Relaxed point defects in Cd2CuGaTe4 (I-4)

Each is one defect in a periodic cell, named by the atoms that it adds and removes. Nearby atoms may have rearranged, and its site needn't be the most stable one. Unless it was free, the lattice is the bulk crystal's, which may come from another functional.

One Te vacancy (Cd12Cu6Ga6Te23, charge +2), relaxed in r2SCAN:
47
Lattice="3.1605 -9.4814 -6.2151 3.1605 9.4814 -6.2151 9.4814 -3.1605 6.2151" pbc="T T T"
Cd 6.318 -3.239 -9.299
Te 4.805 -1.369 -7.792
Te 7.892 -4.961 -7.723
Te 11.079 -1.356 -7.666
Te 4.716 4.971 -7.69
Cu 6.308 -6.348 -6.269
Cd 9.457 -3.205 -6.207
Cd 3.206 -3.131 -6.241
Cu 5.939 -0.311 -5.842
Te 7.728 -7.86 -4.737
Te 4.976 -4.784 -4.716
Te 11.255 -4.758 -4.7
Te 7.733 -1.585 -4.67
Te 14 -1.634 -4.736
Te 11.284 1.519 -4.669
Te 4.906 1.629 -4.698
Te 7.652 4.806 -4.661
Te 4.882 7.837 -4.742
Ga 6.712 -9.851 -3.488
Cd 2.773 -5.936 -3.498
Cd 9.543 -6.357 -3.107
Ga 6.296 -3.154 -3.085
Ga 12.594 -3.16 -3.078
Cd 3.151 0.003 -3.143
Cd 9.469 -0.001 -3.077
Ga 6.339 3.13 -3.069
Te 7.955 -4.548 -1.576
Te 1.606 1.781 -1.564
Te 11.08 -8.092 -1.517
Te 4.712 -1.755 -1.53
Te 11.018 -1.781 -1.504
Te 7.96 1.79 -1.508
Te 11.021 4.556 -1.514
Cd 6.369 -0.01 -0.053
Cu 9.545 -9.453 -0.004
Cu 9.465 -3.176 -0.002
Cu 3.174 -3.144 -0.046
Cd 12.58 0.001 -0.008
Cu 9.485 3.179 0.013
Cd 6.63 -5.945 0.399
Te 10.869 -4.731 1.497
Te 8.085 -1.612 1.509
Te 10.854 1.613 1.512
Ga 9.475 -6.277 3.121
Cd 6.333 -3.138 3.133
Ga 9.478 0.001 3.079
Cd 9.503 -3.131 6.128

One Te vacancy (Cd12Cu6Ga6Te23, charge -2), relaxed in r2SCAN:
47
Lattice="3.1605 -9.4814 -6.2151 3.1605 9.4814 -6.2151 9.4814 -3.1605 6.2151" pbc="T T T"
Cd 6.309 -0.031 -12.369
Cd 6.426 -3.138 -9.464
Ga 8.949 0.271 -9.044
Cd 7.002 2.853 -8.694
Te 4.776 4.87 -7.962
Te 4.8 -1.429 -7.778
Te 7.885 -4.89 -7.733
Te 11.112 -1.271 -7.688
Cd 8.928 3.06 -6.715
Cd 9.593 -3.121 -6.292
Cu 6.259 6.214 -6.339
Cu 6.385 -6.312 -6.197
Cd 3.202 -3.226 -6.194
Cu 12.755 -0.061 -6.085
Cu 5.961 -0.256 -5.886
Te 11.149 1.656 -4.933
Te 4.998 7.839 -4.817
Te 7.682 -7.92 -4.666
Te 4.945 -4.827 -4.652
Te 11.303 -4.73 -4.683
Te 7.772 -1.551 -4.71
Te 4.87 1.649 -4.68
Te 7.709 4.794 -4.696
Te 14.293 -1.45 -4.47
Cd 9.448 -6.329 -3.169
Cd 9.565 0.096 -3.193
Ga 12.56 3.129 -3.214
Ga 6.364 -3.185 -3.141
Ga 12.725 -3.089 -3.132
Cd 3.139 -0.016 -3.086
Ga 6.35 3.23 -3.103
Cd 9.403 6.404 -3.056
Te 11.045 -1.748 -1.561
Te 11.034 4.58 -1.565
Te 11.049 -8.107 -1.528
Te 7.893 -4.581 -1.503
Te 4.741 -1.803 -1.541
Te 1.606 1.785 -1.498
Te 7.933 1.775 -1.544
Cd 12.657 0.101 -0.116
Cu 9.484 -3.163 -0.046
Cd 6.286 0.032 0.022
Cu 9.491 3.19 -0.032
Te 10.88 -4.724 1.477
Te 8.097 -1.613 1.498
Te 10.87 1.607 1.495
Ga 9.494 -0.011 3.096

One Te vacancy (Cd12Cu6Ga6Te23, charge +1, atomic moments summing to 0.6 μB), relaxed in r2SCAN:
47
Lattice="3.1605 -9.4814 -6.2151 3.1605 9.4814 -6.2151 9.4814 -3.1605 6.2151" pbc="T T T"
Cd 6.379 -3.18 -9.399
Ga 9.341 0.129 -9.26
Te 4.815 -1.397 -7.798
Te 7.896 -4.921 -7.749
Te 11.04 -1.328 -7.739
Te 4.734 4.949 -7.707
Cu 6.383 -6.349 -6.258
Cd 3.202 -3.163 -6.264
Cd 9.533 -3.172 -6.257
Cu 5.954 -0.322 -5.854
Te 14.03 -1.649 -4.751
Te 7.715 -7.903 -4.731
Te 4.991 -4.788 -4.733
Te 11.27 -4.766 -4.703
Te 7.753 -1.604 -4.686
Te 11.302 1.494 -4.687
Te 4.911 1.614 -4.693
Te 7.662 4.784 -4.677
Te 4.972 7.873 -4.728
Cd 2.835 -5.996 -3.481
Cd 9.507 -6.392 -3.182
Ga 6.307 -3.16 -3.094
Ga 12.624 -3.17 -3.091
Cd 3.148 0.006 -3.118
Cd 9.47 -0.006 -3.082
Ga 6.337 3.136 -3.063
Te 7.968 -4.565 -1.589
Te 11.013 4.558 -1.552
Te 11.058 -8.106 -1.53
Te 4.726 -1.765 -1.532
Te 11.037 -1.792 -1.514
Te 1.611 1.78 -1.526
Te 7.948 1.772 -1.5
Cu 3.18 -3.156 -0.053
Cd 0.06 -0.06 -0.057
Cu 9.515 -9.524 -0.04
Cu 9.483 -3.197 -0.01
Cd 6.344 -0.018 0.005
Cd 12.59 -0.003 -0.006
Cu 9.498 3.171 -0.002
Cd 6.631 -5.98 0.374
Te 10.891 -4.747 1.496
Te 8.109 -1.629 1.504
Te 10.862 1.605 1.514
Ga 9.476 -6.296 3.108
Cd 6.288 -3.091 3.132
Ga 9.49 -0.015 3.092

One Ga vacancy (Cd12Cu6Ga5Te24, charge -3), relaxed in r2SCAN:
47
Lattice="3.1605 -9.4814 -6.2151 3.1605 9.4814 -6.2151 9.4814 -3.1605 6.2151" pbc="T T T"
Cd 6.301 3.165 -9.252
Cd 6.401 -3.262 -9.192
Te 7.963 -5.039 -7.811
Te 4.761 -1.393 -7.756
Te 11.066 -1.412 -7.724
Te 7.887 1.378 -7.697
Te 4.743 4.954 -7.677
Cd 9.33 -3.226 -6.282
Cu 6.344 -6.221 -6.25
Cu 6.219 0.034 -6.164
Cu 12.626 -0.005 -6.214
Cd 3.235 3.025 -6.122
Cd 9.396 3.288 -6.129
Te 11.272 -4.774 -4.776
Te 7.703 -7.895 -4.739
Te 4.902 -4.763 -4.668
Te 14.036 -1.572 -4.688
Te 7.709 -1.532 -4.687
Te 11.224 1.56 -4.707
Te 4.938 7.867 -4.684
Te 5.056 1.664 -4.599
Te 7.6 4.68 -4.599
Cd 3.272 0.075 -3.251
Cd 9.483 -6.316 -3.18
Cd 9.38 6.258 -3.231
Ga 6.328 -9.467 -3.104
Ga 12.605 -3.198 -3.123
Ga 6.308 -3.115 -3.107
Ga 12.623 3.134 -3.095
Cd 9.405 0.088 -2.978
Te 7.85 1.885 -1.616
Te 11.036 -8.099 -1.539
Te 7.924 -4.556 -1.55
Te 11.039 -1.772 -1.541
Te 4.716 -1.732 -1.52
Te 1.628 1.766 -1.515
Te 11.018 4.544 -1.526
Cd 6.46 0.071 -0.099
Cd 12.635 -6.309 -0.004
Cu 3.266 -3.184 0.045
Cu 9.477 -3.16 -0.009
Cd 0.02 -0.025 -0.021
Cu 9.48 3.03 -0.045
Te 10.86 -4.723 1.539
Te 8.091 -1.612 1.536
Te 10.921 1.587 1.535
Ga 9.52 -0.012 3.096

One Ga vacancy (Cd12Cu6Ga5Te24, charge -2, atomic moments summing to 0.7 μB), relaxed in r2SCAN:
47
Lattice="3.1605 -9.4814 -6.2151 3.1605 9.4814 -6.2151 9.4814 -3.1605 6.2151" pbc="T T T"
Ga 9.482 0.008 -9.306
Cd 6.309 3.167 -9.258
Cd 6.387 -3.254 -9.226
Te 7.939 -5.039 -7.788
Te 4.761 -1.392 -7.751
Te 11.072 -1.412 -7.724
Te 7.883 1.387 -7.691
Te 4.749 4.953 -7.681
Cd 9.357 -3.225 -6.284
Cu 6.343 -6.24 -6.235
Cu 6.223 0.031 -6.169
Cu 12.626 -0.003 -6.215
Cd 3.25 3.015 -6.146
Cd 9.39 3.307 -6.135
Te 7.694 -7.903 -4.726
Te 4.908 -4.761 -4.677
Te 11.273 -4.769 -4.748
Te 14.044 -1.561 -4.693
Te 7.703 -1.532 -4.694
Te 11.22 1.569 -4.718
Te 4.945 7.856 -4.68
Te 5.052 1.645 -4.585
Te 7.59 4.674 -4.57
Cd 9.477 -6.321 -3.168
Cd 3.256 0.065 -3.241
Cd 9.386 6.263 -3.232
Ga 12.621 -3.176 -3.126
Ga 6.312 -3.123 -3.108
Ga 12.628 3.134 -3.102
Cd 9.413 0.09 -3.017
Te 7.869 1.882 -1.579
Te 11.033 -8.1 -1.539
Te 7.926 -4.551 -1.549
Te 11.032 -1.767 -1.545
Te 4.714 -1.741 -1.521
Te 1.624 1.765 -1.524
Te 11.029 4.549 -1.531
Cd 6.429 0.065 -0.093
Cd 12.631 -6.314 -0.009
Cu 3.27 -3.188 0.05
Cu 9.482 -3.159 -0.01
Cd 0.023 -0.022 -0.022
Cu 9.489 3.063 -0.031
Te 10.861 -4.723 1.532
Te 8.088 -1.612 1.521
Te 10.919 1.573 1.516
Ga 9.505 -0.013 3.092

One interstitial Te atom (Cd12Cu6Ga6Te25, charge -2), loosely relaxed in r2SCAN:
49
Lattice="3.1605 -9.4814 -6.2151 3.1605 9.4814 -6.2151 9.4814 -3.1605 6.2151" pbc="T T T"
Cd 6.672 -2.732 -9.02
Te 4.743 4.984 -7.828
Te 11.085 -1.426 -7.723
Te 7.878 1.402 -7.723
Te 7.94 -4.849 -7.626
Te 4.689 -1.28 -7.63
Cu 6.31 -6.361 -6.298
Cu 6.372 -0.006 -6.168
Cu 12.632 0.008 -6.212
Cd 9.415 3.246 -6.189
Cd 9.63 -3.216 -6.085
Te 7.423 4.894 -5.011
Te 4.762 1.534 -4.882
Te 7.748 -7.884 -4.747
Te 4.964 -4.784 -4.732
Te 7.762 -1.565 -4.678
Te 11.205 1.58 -4.747
Te 5.006 8.07 -4.733
Te 11.44 -4.769 -4.581
Te 13.983 -1.518 -4.621
Ga 5.966 3.322 -3.444
Cd 9.555 -6.369 -3.159
Cd 3.035 0.086 -3.167
Ga 6.39 -9.398 -3.083
Cd 3.179 -6.296 -3.116
Ga 6.327 -3.157 -3.138
Ga 12.574 3.181 -3.133
Cd 9.276 0.237 -3.028
Ga 12.539 -3.016 -2.95
Cd 9.067 5.65 -2.809
Te 7.927 2.499 -2.088
Te 4.75 -1.627 -1.668
Te 11.039 -8.161 -1.559
Te 7.92 -4.587 -1.592
Te 1.499 1.819 -1.585
Te 10.841 -1.637 -1.446
Te 11.129 4.387 -1.247
Cu 3.064 -2.9 -0.248
Cd 12.631 -6.401 -0.052
Cd 12.604 -12.54 -0.007
Cd 12.513 0.194 -0.036
Cu 9.349 -3.202 0.072
Cd 6.258 -0.497 0.426
Te 8.665 0.872 0.418
Cu 10.038 3.048 0.632
Te 10.867 -4.773 1.469
Te 7.793 -2.329 1.938
Te 11.552 1.666 2.114
Ga 9.303 -0.094 2.789

One interstitial Te atom (Cd12Cu6Ga6Te25, charge -1, atomic moments summing to 0.6 μB), loosely relaxed in r2SCAN:
49
Lattice="3.1605 -9.4814 -6.2151 3.1605 9.4814 -6.2151 9.4814 -3.1605 6.2151" pbc="T T T"
Ga 9.484 0.056 -9.248
Cd 6.611 -2.902 -8.985
Te 4.736 4.959 -7.781
Te 11.062 -1.393 -7.669
Te 7.853 1.405 -7.67
Te 7.942 -4.93 -7.561
Te 4.73 -1.317 -7.617
Cd 3.207 -9.366 -6.199
Cu 6.268 -6.387 -6.24
Cd 9.44 3.207 -6.152
Cd 9.589 -3.186 -6.066
Cu 6.345 0.008 -6.126
Te 7.492 4.871 -4.891
Te 4.789 1.528 -4.772
Te 7.68 -7.91 -4.689
Te 4.937 -4.791 -4.71
Te 11.277 1.556 -4.745
Te 4.96 7.991 -4.657
Te 11.381 -4.78 -4.595
Te 7.715 -1.578 -4.646
Te 14.016 -1.543 -4.632
Ga 6.003 3.296 -3.318
Cd 9.49 -6.352 -3.143
Cd 3.169 -6.306 -3.09
Ga 6.287 -3.178 -3.101
Cd 2.987 0.097 -3.107
Cd 9.404 0.086 -3.077
Ga 12.6 3.178 -3.118
Ga 12.613 -3.09 -2.991
Cd 9.192 5.938 -2.86
Te 8.21 2.547 -2.273
Te 11.028 -8.114 -1.571
Te 7.891 -4.587 -1.556
Te 4.658 -1.696 -1.645
Te 1.479 1.887 -1.592
Te 10.927 -1.737 -1.469
Te 11.152 4.507 -1.329
Cu 3.046 -2.979 -0.142
Cu 9.527 -9.485 -0.002
Cd 12.627 -6.385 -0.031
Cu 9.398 -3.23 0.033
Cd 12.567 0.078 -0.049
Te 8.493 0.945 0.124
Cd 6.124 -0.468 0.373
Cu 9.93 3.14 0.455
Te 10.871 -4.768 1.49
Te 7.906 -2.135 1.82
Te 11.418 1.693 1.923
Ga 9.315 0.086 2.754

One interstitial Ga atom (Cd12Cu6Ga7Te24, charge +3), relaxed in r2SCAN:
49
Lattice="3.1605 -9.4814 -6.2151 3.1605 9.4814 -6.2151 9.4814 -3.1605 6.2151" pbc="T T T"
Cd 6.322 -3.172 -9.294
Ga 9.261 -0.052 -9.34
Te 7.942 -4.939 -7.761
Te 10.922 -1.527 -7.773
Te 4.762 -1.344 -7.79
Te 7.8 1.41 -7.767
Te 4.762 4.921 -7.805
Cu 6.272 -6.157 -6.322
Cu 6.3 0.001 -6.254
Cu 6.266 6.288 -6.261
Cd 15.733 -3.184 -6.206
Cd 9.444 3.105 -6.231
Cd 3.228 3.157 -6.241
Cd 3.314 -2.886 -5.975
Cd 9.318 -3.333 -5.942
Te 13.957 -1.533 -4.798
Te 11.297 1.528 -4.843
Te 7.639 4.706 -4.785
Te 4.875 7.825 -4.766
Te 4.958 -4.76 -4.677
Te 11.344 -4.77 -4.718
Te 7.676 -1.503 -4.688
Te 4.936 1.532 -4.717
Te 7.861 -7.962 -4.506
Cd 3.096 -6.332 -3.196
Cd 9.538 0.029 -3.189
Ga 6.312 -3.111 -3.106
Ga 12.618 -3.093 -3.115
Cd 3.204 0.029 -3.099
Ga 6.333 3.115 -3.147
Cd 9.392 6.022 -3.088
Ga 9.49 -9.468 -2.966
Cd 9.563 -6.032 -2.992
Te 7.992 1.794 -1.576
Te 11.216 -7.973 -1.492
Te 4.672 -1.805 -1.51
Te 11.026 -1.704 -1.526
Te 11.072 4.464 -1.524
Te 7.834 -4.482 -1.446
Te 1.666 1.713 -1.418
Cu 9.475 -9.496 -0.294
Cd 6.337 0.018 -0.255
Cu 9.572 -3.228 -0.12
Cu 9.516 3.111 -0.012
Te 10.944 1.6 1.484
Te 10.81 -4.624 1.581
Te 7.978 -1.481 1.735
Ga 9.474 -6.379 3.041
Ga 9.734 0.043 3.166

Te in place of one Cu atom (Cd12Cu5Ga6Te25, charge +3), loosely relaxed in r2SCAN:
48
Lattice="3.1605 -9.4814 -6.2151 3.1605 9.4814 -6.2151 9.4814 -3.1605 6.2151" pbc="T T T"
Cd 6.447 -3.27 -9.448
Te 4.594 -1.576 -7.952
Te 8.073 1.616 -7.971
Te 7.859 -4.952 -7.702
Te 11.11 -1.376 -7.739
Te 4.756 4.974 -7.723
Cd 9.564 -3.216 -6.332
Cu 6.325 -6.358 -6.213
Te 6.317 0.013 -6.205
Cu 6.311 6.319 -6.203
Te 14.021 -1.561 -4.758
Te 7.73 -7.884 -4.728
Te 4.955 -4.788 -4.73
Te 11.249 -4.79 -4.719
Te 11.298 1.538 -4.699
Te 7.704 4.792 -4.69
Te 4.927 7.892 -4.74
Te 4.716 1.731 -4.474
Te 7.91 -1.765 -4.449
Ga 6.426 -9.574 -3.211
Cd 3.01 -6.21 -3.218
Ga 12.537 -3.057 -3.227
Cd 9.478 -6.338 -3.12
Ga 12.618 3.176 -3.097
Ga 6.205 -3.275 -2.991
Cd 3.013 -0.132 -2.977
Cd 9.602 0.112 -2.996
Ga 6.433 3.251 -3.012
Te 11.035 -8.102 -1.547
Te 7.944 -4.565 -1.508
Te 4.714 -1.781 -1.469
Te 11.034 -1.812 -1.488
Te 1.589 1.799 -1.502
Te 7.932 1.774 -1.475
Te 11.027 4.544 -1.523
Cd 12.55 0.088 -0.11
Cu 9.496 -9.466 -0.03
Cu 9.46 -3.177 0.012
Cd 6.35 -0.021 0.025
Cu 9.498 3.166 -0.005
Cd 12.553 -6.416 0.097
Cd 6.401 -6.252 0.144
Te 10.838 -4.732 1.508
Te 8.117 -1.61 1.513
Te 10.846 1.61 1.52
Cd 6.36 -3.151 3.102
Ga 9.479 -0.01 3.103
Cd 9.47 -3.167 6.168

Te in place of one Cu atom (Cd12Cu5Ga6Te25, charge +1), loosely relaxed in r2SCAN:
48
Lattice="3.1605 -9.4814 -6.2151 3.1605 9.4814 -6.2151 9.4814 -3.1605 6.2151" pbc="T T T"
Cd 6.497 -3.171 -9.494
Te 4.551 -1.629 -8.014
Te 11.154 -1.342 -7.855
Te 7.936 1.282 -7.83
Te 4.836 4.938 -7.804
Te 7.883 -4.842 -7.704
Cd 9.581 -3.082 -6.382
Cd 9.451 3.036 -6.275
Cu 6.342 -6.293 -6.245
Cd 15.751 -3.178 -6.199
Te 5.622 -0.41 -5.576
Te 7.797 -7.835 -4.813
Te 11.224 -4.706 -4.766
Te 7.751 4.745 -4.755
Te 5.023 7.939 -4.792
Te 4.976 -4.757 -4.723
Te 14.044 -1.518 -4.708
Te 11.291 1.534 -4.73
Te 7.939 -1.747 -4.451
Te 4.518 1.917 -4.304
Ga 6.413 -9.384 -3.218
Cd 9.497 -6.295 -3.152
Ga 12.568 -3.06 -3.214
Cd 3.271 -6.372 -3.117
Ga 6.337 -3.295 -3.008
Cd 9.614 0.109 -3.001
Ga 6.406 3.306 -3.039
Cd 2.999 -0.119 -2.896
Te 11.001 -8.109 -1.576
Te 11.056 4.54 -1.554
Te 4.785 -1.796 -1.503
Te 11.06 -1.796 -1.472
Te 7.947 1.822 -1.514
Te 7.955 -4.634 -1.444
Te 1.53 1.816 -1.434
Cd 12.581 0.155 -0.145
Cu 9.494 -9.503 -0.04
Cd 12.558 -6.425 0.043
Cu 3.193 -3.177 -0.027
Cu 9.491 -3.189 0.019
Cd 6.391 -0.008 -0.028
Cu 9.492 3.22 -0.008
Te 10.874 -4.732 1.524
Te 8.152 -1.589 1.489
Te 10.855 1.66 1.506
Cd 6.373 -3.171 3.039
Ga 9.489 -6.341 3.084
Ga 9.497 0.016 3.102

Cu in place of one Te atom (Cd12Cu7Ga6Te23, charge -3), relaxed in r2SCAN:
48
Lattice="3.1605 -9.4814 -6.2151 3.1605 9.4814 -6.2151 9.4814 -3.1605 6.2151" pbc="T T T"
Cd 6.436 -3.066 -9.437
Ga 9.099 0.016 -9.221
Cd 6.702 2.829 -9.045
Cu 7.239 0.595 -7.989
Te 4.776 4.817 -8.008
Te 11.164 -1.363 -7.907
Te 5.116 -1.031 -7.833
Te 7.889 -4.801 -7.668
Cu 6.321 6.107 -6.416
Cd 3.439 -3.01 -6.26
Cd 9.613 -2.994 -6.256
Cd 3.201 3.262 -6.294
Cu 6.376 -6.29 -6.175
Cd 8.303 2.05 -6.208
Cu 6.36 0.239 -5.79
Te 4.995 7.751 -4.98
Te 11.078 1.664 -4.928
Te 14.08 -1.434 -4.81
Te 7.754 4.642 -4.822
Te 4.96 -4.751 -4.664
Te 11.26 -4.701 -4.65
Te 7.666 -7.908 -4.638
Te 7.751 -1.556 -4.617
Te 4.758 1.69 -4.494
Ga 12.75 -3.009 -3.203
Cd 9.393 -6.255 -3.067
Cd 9.571 0.093 -3.143
Ga 6.318 3.315 -3.067
Ga 6.476 -3.26 -3.049
Cd 3.089 -0.072 -2.995
Te 11.073 -1.747 -1.55
Te 11.005 4.539 -1.588
Te 11.132 -7.964 -1.513
Te 4.778 -1.824 -1.536
Te 1.582 1.812 -1.476
Te 7.89 1.801 -1.516
Te 7.78 -4.732 -1.327
Cu 9.448 -9.4 -0.078
Cu 9.484 -3.222 -0.109
Cd 6.27 0.027 0.044
Cu 9.441 3.212 0.001
Cd 12.59 6.268 -0.008
Te 10.941 -4.717 1.439
Te 8.157 -1.593 1.461
Te 10.882 1.657 1.515
Ga 9.419 -6.383 2.968
Cd 6.304 -3.201 3.001
Ga 9.485 0.034 3.106

Cu in place of one Te atom (Cd12Cu7Ga6Te23, charge -2, atomic moments summing to 0.6 μB), relaxed in r2SCAN:
48
Lattice="3.1605 -9.4814 -6.2151 3.1605 9.4814 -6.2151 9.4814 -3.1605 6.2151" pbc="T T T"
Cd 6.439 -3.072 -9.414
Ga 9.094 0.126 -9.368
Cd 6.648 2.829 -9.17
Cu 7.302 0.634 -7.979
Te 4.789 4.798 -7.955
Te 11.082 -1.304 -7.904
Te 5.095 -1.071 -7.78
Te 7.903 -4.805 -7.67
Cu 6.375 -6.282 -6.198
Cd 3.378 -3.045 -6.239
Cd 9.616 -3.009 -6.245
Cd 8.318 2.119 -6.163
Cu 6.386 0.26 -5.815
Te 4.992 7.753 -4.97
Te 11.125 1.615 -4.901
Te 14.071 -1.481 -4.801
Te 7.753 4.665 -4.793
Te 7.7 -7.886 -4.688
Te 4.973 -4.755 -4.661
Te 11.279 -4.709 -4.659
Te 7.761 -1.547 -4.623
Te 4.769 1.676 -4.491
Ga 12.74 -3.044 -3.164
Cd 9.393 -6.231 -3.071
Cd 9.583 0.067 -3.112
Ga 6.32 3.3 -3.06
Ga 6.451 -3.227 -3.05
Cd 3.077 -0.054 -2.988
Te 11.029 4.52 -1.624
Te 11.115 -7.967 -1.529
Te 4.767 -1.81 -1.536
Te 11.064 -1.783 -1.515
Te 1.574 1.822 -1.476
Te 7.912 1.804 -1.518
Te 7.741 -4.729 -1.351
Cu 3.185 -3.359 -0.182
Cu 9.462 -9.428 -0.105
Cu 9.442 -3.251 -0.098
Cd 6.301 0.016 0.019
Cd 12.659 0.075 -0.05
Cu 9.475 3.21 -0.009
Cd 12.603 6.252 -0.033
Te 10.913 -4.725 1.462
Te 8.147 -1.599 1.472
Te 10.891 1.661 1.526
Ga 9.446 -6.412 2.966
Cd 6.292 -3.158 3.038
Ga 9.484 0.036 3.098

Cu in place of one Ga atom (Cd12Cu7Ga5Te24, charge -2), relaxed in r2SCAN:
48
Lattice="3.1605 -9.4814 -6.2151 3.1605 9.4814 -6.2151 9.4814 -3.1605 6.2151" pbc="T T T"
Cd 6.307 3.163 -9.275
Cd 6.379 -3.233 -9.241
Te 7.923 -4.994 -7.757
Te 4.761 -1.397 -7.752
Te 11.078 -1.403 -7.728
Te 7.888 1.379 -7.711
Te 4.747 4.949 -7.698
Cd 9.394 -3.199 -6.257
Cu 6.326 -6.271 -6.228
Cu 6.27 0.006 -6.199
Cu 12.637 -0.005 -6.214
Cd 3.202 3.08 -6.158
Cd 9.434 3.234 -6.16
Te 7.703 -7.893 -4.724
Te 4.91 -4.764 -4.677
Te 11.266 -4.768 -4.744
Te 14.036 -1.568 -4.689
Te 7.708 -1.543 -4.691
Te 4.998 1.603 -4.668
Te 11.236 1.55 -4.704
Te 7.655 4.727 -4.658
Te 4.933 7.872 -4.69
Cd 9.483 -6.319 -3.155
Cd 3.23 0.049 -3.202
Cd 9.421 6.277 -3.184
Ga 6.326 -9.475 -3.105
Ga 12.621 -3.183 -3.113
Ga 6.312 -3.132 -3.107
Ga 12.628 3.141 -3.103
Cu 6.329 3.157 -3.106
Cd 9.427 0.051 -3.026
Te 7.895 1.827 -1.551
Te 11.037 -8.098 -1.533
Te 7.927 -4.554 -1.541
Te 11.039 -1.776 -1.534
Te 4.715 -1.746 -1.523
Te 1.621 1.766 -1.518
Te 11.028 4.545 -1.524
Cd 6.402 0.038 -0.058
Cd 12.636 -6.315 -0.004
Cu 3.211 -3.167 0.02
Cu 9.479 -3.162 -0.007
Cd 0.012 -0.014 -0.014
Cu 9.49 3.097 -0.016
Te 10.86 -4.727 1.528
Te 8.098 -1.611 1.529
Te 10.903 1.592 1.532
Ga 9.506 -0.009 3.101

Cu in place of one Ga atom (Cd12Cu7Ga5Te24, charge -1, atomic moments summing to 0.8 μB), relaxed in r2SCAN:
48
Lattice="3.1605 -9.4814 -6.2151 3.1605 9.4814 -6.2151 9.4814 -3.1605 6.2151" pbc="T T T"
Cd 6.377 -3.233 -9.257
Ga 9.483 -0.002 -9.311
Cd 6.312 3.162 -9.281
Te 7.921 -5.013 -7.74
Te 4.764 -1.398 -7.749
Te 11.081 -1.403 -7.723
Te 7.884 1.382 -7.708
Te 4.752 4.949 -7.704
Cd 9.415 -3.2 -6.254
Cu 6.327 -6.282 -6.213
Cu 6.271 0.008 -6.201
Cu 12.635 -0.003 -6.212
Cd 3.199 3.087 -6.188
Te 7.697 -7.899 -4.708
Te 4.912 -4.763 -4.683
Te 11.27 -4.769 -4.725
Te 14.042 -1.561 -4.694
Te 7.705 -1.54 -4.696
Te 4.983 1.597 -4.662
Te 11.231 1.556 -4.706
Te 7.664 4.727 -4.651
Te 4.939 7.857 -4.686
Cd 3.214 0.041 -3.186
Cd 9.432 6.287 -3.174
Cd 9.481 -6.325 -3.145
Ga 12.633 -3.17 -3.12
Ga 6.317 -3.139 -3.11
Ga 12.63 3.146 -3.109
Cu 6.325 3.16 -3.114
Cd 9.427 0.06 -3.048
Te 11.034 -8.1 -1.53
Te 7.931 -4.55 -1.54
Te 4.717 -1.753 -1.525
Te 11.031 -1.773 -1.537
Te 1.619 1.768 -1.517
Te 7.884 1.843 -1.531
Te 11.033 4.545 -1.524
Cd 12.633 -6.318 -0.009
Cd 6.28 -6.248 0.032
Cu 3.214 -3.167 0.017
Cu 9.484 -3.162 -0.007
Cd 0.014 -0.015 -0.015
Cd 6.381 0.035 -0.049
Cu 9.491 3.108 -0.012
Te 10.863 -4.725 1.525
Te 8.098 -1.61 1.52
Te 10.901 1.587 1.525
Ga 9.497 -0.009 3.101

Cd in place of one Te atom (Cd13Cu6Ga6Te23, charge -2), relaxed in r2SCAN:
48
Lattice="3.1605 -9.4814 -6.2151 3.1605 9.4814 -6.2151 9.4814 -3.1605 6.2151" pbc="T T T"
Cd 6.319 -0.053 -12.315
Cd 6.394 -3.1 -9.432
Ga 9.605 0.21 -8.903
Cd 6.654 3.292 -8.828
Te 7.844 -4.932 -7.767
Te 4.588 -1.554 -7.771
Cd 7.337 0.813 -7.79
Te 4.695 5.036 -7.753
Te 11.286 -1.54 -7.697
Cd 9.483 -3.149 -6.294
Cu 6.341 -6.333 -6.203
Cu 6.33 6.306 -6.156
Cu 12.678 -0.088 -6.061
Cu 5.853 -0.218 -6.042
Te 11.122 1.678 -4.994
Te 7.671 -1.484 -4.827
Te 7.752 4.597 -4.84
Te 7.767 -7.887 -4.711
Te 4.961 -4.762 -4.693
Te 11.277 -4.728 -4.743
Te 4.78 1.572 -4.639
Te 5.082 7.966 -4.623
Te 14.217 -1.467 -4.498
Cd 9.523 0.104 -3.294
Cd 9.52 -6.311 -3.162
Ga 6.422 -3.136 -3.151
Ga 12.522 3.106 -3.227
Ga 6.321 3.191 -3.151
Cd 9.458 6.179 -3.219
Ga 12.668 -3.108 -3.147
Cd 3.091 -0.045 -3.021
Te 11.017 -1.701 -1.618
Te 7.925 1.76 -1.586
Te 10.964 -8.181 -1.532
Te 8.029 -4.507 -1.547
Te 4.741 -1.821 -1.532
Te 1.555 1.769 -1.465
Te 11.054 4.543 -1.531
Cd 5.928 -6.432 -0.952
Cd 12.628 0.044 -0.08
Cd 12.537 -6.456 0.035
Cu 9.552 -3.104 -0.02
Cd 6.321 0.002 -0.027
Cu 9.471 3.155 -0.048
Te 10.857 -4.73 1.509
Te 8.099 -1.622 1.493
Te 10.847 1.602 1.512
Ga 9.468 -0.018 3.112
